Relaxed structures: Im-3m Fe(110) on I-42d CuGaSe2(110)

8 cells of Fe(110) on 1 of CuGaSe2(110), with [1-1-2] along [1-11]; the film is strained by −2.0% and −3.3% in the plane and +2.9% along its normal. The learned potential PET-MAD placed the film on the substrate, for up to three pairs of terminations. DFT then relaxed up to 6 Å on each side of the interface, with the rest of the substrate held and the rest of the film rigid, and the same atoms of each slab alone.

The interface (Cu12Fe48Ga12Se24), relaxed in r2SCAN+rVV10:
96
Lattice="6.7912 0 0 -2.1829 6.4309 0 0 0 48" pbc="T T F"
Se 3.39 2.473 6.683
Se -1.146 5.7 7.025
Ga 3.076 0.388 7.603
Cu 5.298 3.41 7.629
Cu 2.5 3.028 8.825
Ga 6.724 0.004 9.022
Se 0.098 2.423 9.038
Se 2.306 5.522 9.033
Se 3.437 2.401 10.969
Ga -1.067 3.226 10.993
Se -1.071 5.647 11.013
Cu 1.205 6.423 10.978
Cu 0 0 12.972
Se 0.021 2.399 12.987
Ga 2.304 3.215 12.972
Se 2.343 5.639 12.956
Ga 3.396 0 14.95
Cu -1.091 3.215 14.95
Se -1.07 5.615 14.934
Se 3.435 2.424 14.965
Ga 0 0 16.927
Se 0.039 2.424 16.912
Cu 2.304 3.215 16.927
Se 2.326 5.615 16.943
Cu 3.396 0 18.905
Se 3.417 2.399 18.89
Ga -1.091 3.215 18.905
Se -1.052 5.639 18.921
Cu 0 0 20.883
Se 0.021 2.399 20.898
Ga 2.304 3.215 20.883
Se 2.343 5.639 20.868
Se -1.07 5.615 22.846
Ga 3.396 0 22.861
Se 3.435 2.424 22.876
Cu -1.091 3.215 22.861
Cu 2.238 3.267 24.75
Ga 0.014 0.011 24.849
Se 0.036 2.426 24.813
Se 2.338 5.638 24.867
Se 3.412 2.523 26.711
Cu 3.472 0.129 26.824
Ga -1.082 3.241 26.804
Se -0.967 5.685 26.812
Se 0.106 2.994 28.928
Cu 4.814 5.322 28.936
Ga 2.843 2.154 29.016
Se 2.45 6.144 28.964
Fe 5.833 1.523 30.758
Fe 1.364 4.722 30.785
Fe 3.549 0.734 30.927
Fe -0.945 3.962 30.89
Fe 1.36 2.284 30.961
Fe 3.645 5.525 31.011
Fe -0.872 6.345 30.975
Fe 3.621 3.155 31.055
Fe 0.179 0.739 32.978
Fe 2.472 1.531 33.014
Fe 4.762 2.333 32.993
Fe 0.225 3.143 32.963
Fe 2.484 3.958 33.009
Fe 4.784 4.75 33.006
Fe 0.263 5.542 32.974
Fe 2.518 6.366 32.991
Fe 5.871 1.541 35.047
Fe -0.888 3.951 35.048
Fe 1.378 4.76 35.05
Fe -0.861 6.365 35.049
Fe 3.597 0.737 35.055
Fe 1.347 2.348 35.051
Fe 3.627 3.149 35.053
Fe 3.654 5.561 35.051
Fe 0.201 0.741 37.116
Fe 2.475 1.545 37.116
Fe 4.749 2.348 37.116
Fe 0.231 3.152 37.116
Fe 2.505 3.956 37.116
Fe 4.779 4.76 37.116
Fe 0.262 5.564 37.116
Fe 2.536 6.368 37.116
Fe 3.597 0.741 39.194
Fe 5.871 1.545 39.194
Fe 1.353 2.348 39.194
Fe 3.627 3.152 39.194
Fe -0.89 3.956 39.194
Fe 1.383 4.76 39.194
Fe 3.657 5.564 39.194
Fe -0.86 6.368 39.194
Fe 0.201 0.741 41.272
Fe 2.475 1.545 41.272
Fe 4.749 2.348 41.272
Fe 0.231 3.152 41.272
Fe 2.505 3.956 41.272
Fe 4.779 4.76 41.272
Fe 0.262 5.564 41.272
Fe 2.536 6.368 41.272

The strained slab of Im-3m Fe(110) alone (Fe48), relaxed in r2SCAN+rVV10:
48
Lattice="6.7912 0 0 -2.1829 6.4309 0 0 0 24" pbc="T T F"
Fe 3.632 0.788 6.824
Fe 5.906 1.592 6.824
Fe 1.389 2.396 6.824
Fe 3.663 3.199 6.824
Fe -0.855 4.003 6.824
Fe 1.419 4.807 6.824
Fe 3.693 5.611 6.824
Fe -0.824 6.415 6.824
Fe 0.237 0.788 8.886
Fe 2.511 1.592 8.886
Fe 4.785 2.396 8.886
Fe 0.267 3.199 8.886
Fe 2.541 4.003 8.886
Fe 4.815 4.807 8.886
Fe 0.297 5.611 8.886
Fe 2.571 6.415 8.886
Fe 3.632 0.788 10.959
Fe 5.906 1.592 10.959
Fe 1.389 2.396 10.959
Fe 3.663 3.199 10.959
Fe -0.855 4.003 10.959
Fe 1.419 4.807 10.959
Fe 3.693 5.611 10.959
Fe -0.824 6.415 10.959
Fe 0.237 0.788 13.039
Fe 2.511 1.592 13.039
Fe 4.785 2.396 13.039
Fe 0.267 3.199 13.039
Fe 2.541 4.003 13.039
Fe 4.815 4.807 13.039
Fe 0.297 5.611 13.039
Fe 2.571 6.415 13.039
Fe 3.632 0.788 15.117
Fe 5.906 1.592 15.117
Fe 1.389 2.396 15.117
Fe 3.663 3.199 15.117
Fe -0.855 4.003 15.117
Fe 1.419 4.807 15.117
Fe 3.693 5.611 15.117
Fe -0.824 6.415 15.117
Fe 0.237 0.788 17.195
Fe 2.511 1.592 17.195
Fe 4.785 2.396 17.195
Fe 0.267 3.199 17.195
Fe 2.541 4.003 17.195
Fe 4.815 4.807 17.195
Fe 0.297 5.611 17.195
Fe 2.571 6.415 17.195
